Relaxed point defects in Mo3C2 (R-3c)

Each is one defect in a periodic cell, named by the atoms that it adds and removes. Nearby atoms may have rearranged, and its site needn't be the most stable one. Unless it was free, the lattice is the bulk crystal's, which may come from another functional.

One interstitial Si atom (C32Mo48Si), relaxed in r2SCAN with the lattice free:
81
Lattice="5.2186 9.0389 0 0 -18.0778 0.0001 0 -30.1297 -10.0475" pbc="T T T"
C 0.001 -45.193 -9.97
C 2.613 -31.621 -9.97
C 5.209 -27.106 -9.97
C 2.608 -40.666 -9.887
Mo 0.714 -40.706 -8.818
Mo 0.917 -37.633 -8.818
Mo 3.461 -36.188 -8.824
Mo 0.84 -34.605 -8.824
Mo 3.522 -33.127 -8.824
Mo 0.861 -31.679 -8.818
Mo 3.451 -30.07 -8.815
Mo 0.925 -28.616 -8.815
Mo 3.447 -27.156 -8.815
Mo 0.827 -25.569 -8.818
Mo 3.589 -24.208 -8.818
Mo 3.52 -20.928 -8.818
C 2.608 -34.64 -7.681
C 0.058 -30.12 -7.643
C 5.186 -30.069 -7.643
C 2.578 -25.653 -7.643
C 0.05 -33.203 -7.459
C 2.608 -28.614 -7.461
C 2.642 -19.496 -7.459
C 5.131 -15.066 -7.459
Si 2.608 -22.588 -7.304
Mo 1.826 -33.16 -6.298
Mo 1.704 -30.087 -6.254
Mo 4.335 -28.66 -6.254
Mo 1.784 -27.095 -6.254
Mo 4.271 -25.607 -6.251
Mo 4.391 -19.638 -6.251
Mo 1.717 -17.979 -6.298
Mo 4.28 -16.625 -6.298
Mo 4.38 -13.48 -6.251
Mo 1.543 -24.372 -6.197
Mo 4.685 -22.618 -6.198
Mo 1.595 -20.774 -6.198
C 2.608 -22.588 -5.328
C 5.209 -18.082 -5.124
C 2.623 -13.549 -5.124
C 5.209 -9.016 -5.124
C 0.039 -30.092 -4.859
C 2.612 -25.651 -4.859
C 2.608 -16.562 -4.935
C 5.172 -12.022 -4.859
Mo 0.931 -22.661 -3.884
Mo 3.383 -21.1 -3.884
Mo 3.509 -5.926 -3.884
Mo 3.54 -18.044 -3.77
Mo 0.858 -16.629 -3.77
Mo 3.425 -15.014 -3.77
Mo 0.827 -25.686 -3.73
Mo 0.816 -19.497 -3.73
Mo 0.962 -13.543 -3.73
Mo 3.436 -12.058 -3.747
Mo 0.875 -10.493 -3.747
Mo 3.511 -9.058 -3.747
C 0.006 -24.097 -2.663
C 2.602 -19.58 -2.663
C 5.216 -6.009 -2.663
C 2.608 -10.536 -2.576
C 2.608 -4.51 -2.501
C 2.629 -13.548 -2.365
C 5.205 -9.012 -2.365
C 5.208 -0.01 -2.365
Mo 1.774 -18.115 -1.269
Mo 1.68 -15.064 -1.269
Mo 4.425 -13.606 -1.3
Mo 4.357 -7.428 -1.3
Mo 1.698 -5.977 -1.314
Mo 4.333 -4.565 -1.314
Mo 1.792 -2.989 -1.314
Mo 4.26 -1.536 -1.3
Mo 4.369 1.57 -1.269
Mo 1.781 -11.994 -1.224
Mo 4.283 -10.524 -1.224
Mo 1.759 -9.092 -1.224
C 2.597 -7.488 -0.151
C 0.034 -3.013 -0.151
C 5.192 -3.03 -0.151
C 2.608 1.516 -0.124
